Relaxed point defects in MgBe2N2 (P-3m1)

Each is one defect in a periodic cell, named by the atoms that it adds and removes. Nearby atoms may have rearranged, and its site needn't be the most stable one. Unless it was free, the lattice is the bulk crystal's, which may come from another functional.

One N vacancy (Be92Mg46N91, charge +1), relaxed in r2SCAN:
229
Lattice="1.4696 7.6365 10.119 10.2875 7.6365 0 -8.8179 10.182 0" pbc="T T T"
N -1.466 4.233 1.399
N 1.463 4.232 1.4
N 4.402 4.239 1.401
N -2.937 6.786 1.401
N 0 6.785 1.401
N 2.937 6.783 1.402
N 5.879 6.788 1.401
N -4.411 9.333 1.4
N -1.47 9.333 1.4
N 1.47 9.333 1.4
N 4.411 9.33 1.401
N 7.358 9.334 1.398
N -5.889 11.879 1.398
N -2.943 11.879 1.4
N -0.002 11.881 1.399
N 2.94 11.878 1.399
N 5.883 11.876 1.4
N -1.469 14.428 1.4
N 1.469 14.432 1.4
N 4.408 14.427 1.401
N 0.006 16.979 1.398
N 2.933 16.979 1.398
Be -0.002 3.517 1.924
Be 1.467 5.95 1.881
Be 4.407 5.938 1.878
Be -1.468 5.951 1.881
Be 8.71 8.423 1.924
Be -2.937 8.485 1.88
Be 0 8.486 1.879
Be 2.937 8.483 1.88
Be 5.869 8.477 1.88
Be -7.241 10.968 1.924
Be -4.399 11.023 1.879
Be -1.469 11.029 1.88
Be 1.468 11.03 1.878
Be 4.407 11.029 1.878
Be 7.343 11.033 1.88
Be -5.876 13.577 1.881
Be -2.94 13.576 1.878
Be 0 13.575 1.878
Be 2.938 13.574 1.877
Be 5.879 13.576 1.878
Be -1.48 16.117 1.88
Be 1.47 16.116 1.88
Be 4.419 16.116 1.88
Be 1.496 4.247 3.191
Be -2.943 6.788 3.182
Be 0 6.789 3.183
Be 2.942 6.788 3.182
Be 5.878 6.787 3.183
Be -4.408 9.332 3.182
Be -1.47 9.334 3.181
Be 1.469 9.333 3.18
Be 4.406 9.335 3.182
Be 7.33 9.354 3.19
Be -5.86 11.899 3.19
Be -2.937 11.881 3.181
Be -0.001 11.877 3.18
Be 2.937 11.877 3.18
Be 5.871 11.882 3.182
Be 8.79 11.884 3.19
Be -4.402 14.427 3.183
Be -1.467 14.422 3.182
Be 1.469 14.416 3.183
Be 4.405 14.421 3.181
Be 0.009 16.944 3.191
Be 2.93 16.943 3.19
Be 1.469 19.515 3.213
N -0.001 3.381 3.633
N 0.011 18.673 3.634
N 2.928 18.672 3.633
N -1.471 5.933 3.659
N 1.47 5.931 3.66
N 4.411 5.939 3.659
N -2.942 8.484 3.659
N -0.001 8.482 3.659
N 2.94 8.482 3.66
N 5.884 8.487 3.659
N -4.415 11.033 3.657
N -1.472 11.03 3.66
N 1.468 11.028 3.659
N 4.407 11.03 3.658
N 7.345 11.031 3.661
N -5.876 13.577 3.662
N -2.937 13.577 3.658
N 0 13.575 3.658
N 2.938 13.574 3.658
N 5.876 13.576 3.657
N -1.464 16.124 3.658
N 1.469 16.117 3.662
N 4.403 16.124 3.657
Mg -0.002 5.1 5.067
Mg -1.47 7.639 5.061
Mg 1.468 7.639 5.06
Mg 4.408 7.635 5.062
Mg -2.94 10.181 5.061
Mg 0 10.181 5.059
Mg 2.937 10.182 5.058
Mg 5.87 10.185 5.067
Mg 8.809 10.187 5.073
Mg -4.4 12.729 5.068
Mg -1.469 12.728 5.062
Mg 1.469 12.724 5.06
Mg 4.406 12.727 5.061
Mg 7.339 12.732 5.066
Mg -5.872 15.277 5.069
Mg -2.938 15.271 5.063
Mg -0.002 15.264 5.068
Mg 2.941 15.263 5.068
Mg 5.877 15.271 5.061
Mg -1.478 17.812 5.067
Mg 1.47 17.808 5.073
Mg 4.418 17.812 5.068
Mg 2.947 20.369 5.074
N 1.469 19.515 6.446
N 0.001 6.792 6.462
N 2.937 6.791 6.462
N -1.468 9.334 6.462
N 1.47 9.333 6.467
N 4.406 9.333 6.462
N -2.939 11.877 6.46
N 0.001 11.877 6.463
N 2.937 11.876 6.463
N 5.876 11.878 6.46
N 8.817 11.881 6.453
N -4.409 14.424 6.459
N -1.47 14.425 6.461
N 1.469 14.423 6.46
N 4.408 14.423 6.46
N 7.348 14.424 6.458
N -2.941 16.969 6.459
N -0.001 16.97 6.454
N 2.939 16.969 6.453
N 5.88 16.967 6.459
N -1.471 19.514 6.453
N 4.408 19.514 6.452
N 2.938 22.063 6.453
Be 1.469 5.939 6.939
Be 0.002 8.488 6.938
Be 2.936 8.487 6.939
Be -1.47 11.031 6.938
Be 1.469 11.027 6.938
Be 4.407 11.031 6.938
Be 7.346 11.03 6.937
Be -5.877 13.575 6.938
Be -2.937 13.575 6.938
Be -0.001 13.575 6.939
Be 2.938 13.575 6.938
Be 5.876 13.576 6.937
Be 8.816 13.577 6.938
Be -4.408 16.12 6.938
Be -1.47 16.12 6.938
Be 1.469 16.119 6.939
Be 4.409 16.119 6.937
Be 7.347 16.12 6.938
Be -2.94 18.664 6.937
Be -0.002 18.665 6.937
Be 2.94 18.664 6.938
Be 5.879 18.664 6.937
Be 1.468 21.213 6.937
Be -1.477 9.333 8.235
Be 4.416 9.333 8.236
Be -2.943 11.88 8.238
Be -0.005 11.884 8.236
Be 2.941 11.883 8.236
Be 5.88 11.88 8.238
Be 8.819 11.877 8.236
Be -4.41 14.422 8.238
Be -1.471 14.425 8.239
Be 1.469 14.426 8.238
Be 4.409 14.425 8.239
Be 7.345 14.423 8.236
Be 10.284 14.418 8.236
Be -5.875 16.964 8.235
Be -2.936 16.968 8.237
Be 0 16.97 8.238
Be 2.938 16.97 8.238
Be 5.875 16.969 8.239
Be -1.467 19.515 8.236
Be 1.469 19.514 8.236
Be 4.406 19.513 8.237
Be 2.939 22.057 8.236
Be 1.469 9.333 8.251
N 0 8.484 8.732
N 2.939 8.484 8.732
N -1.474 11.031 8.721
N 1.469 11.029 8.732
N 4.411 11.031 8.72
N -2.943 13.575 8.716
N -0.001 13.576 8.719
N 2.939 13.575 8.719
N 5.88 13.575 8.717
N 8.817 13.573 8.717
N -4.409 16.12 8.718
N -1.469 16.121 8.716
N 1.469 16.121 8.715
N 4.407 16.12 8.715
N 7.347 16.121 8.719
N -2.937 18.667 8.717
N 0.001 18.667 8.714
N 2.936 18.666 8.714
N 5.875 18.667 8.715
N -1.467 21.212 8.713
N 1.47 21.209 8.713
N 4.406 21.208 8.714
N 2.939 23.753 8.719
Mg -0.034 10.2 10.095
Mg 2.971 10.2 10.095
Mg -1.479 12.738 10.111
Mg 1.469 12.737 10.101
Mg 4.415 12.735 10.112
Mg 7.346 12.724 10.115
Mg -2.939 15.269 10.114
Mg -0.001 15.276 10.116
Mg 2.941 15.275 10.114
Mg 5.874 15.272 10.113
Mg 8.81 15.267 10.099
Mg -4.4 17.812 10.099
Mg -1.466 17.817 10.115
Mg 1.468 17.818 10.118
Mg 4.408 17.817 10.115
Mg 7.335 17.82 10.111
Mg -2.928 20.366 10.111
Mg 0.001 20.364 10.115
Mg 2.939 20.362 10.118
Mg 5.876 20.363 10.116
Mg 1.465 22.898 10.112
Mg 4.414 22.896 10.111
Mg 2.939 25.416 10.094
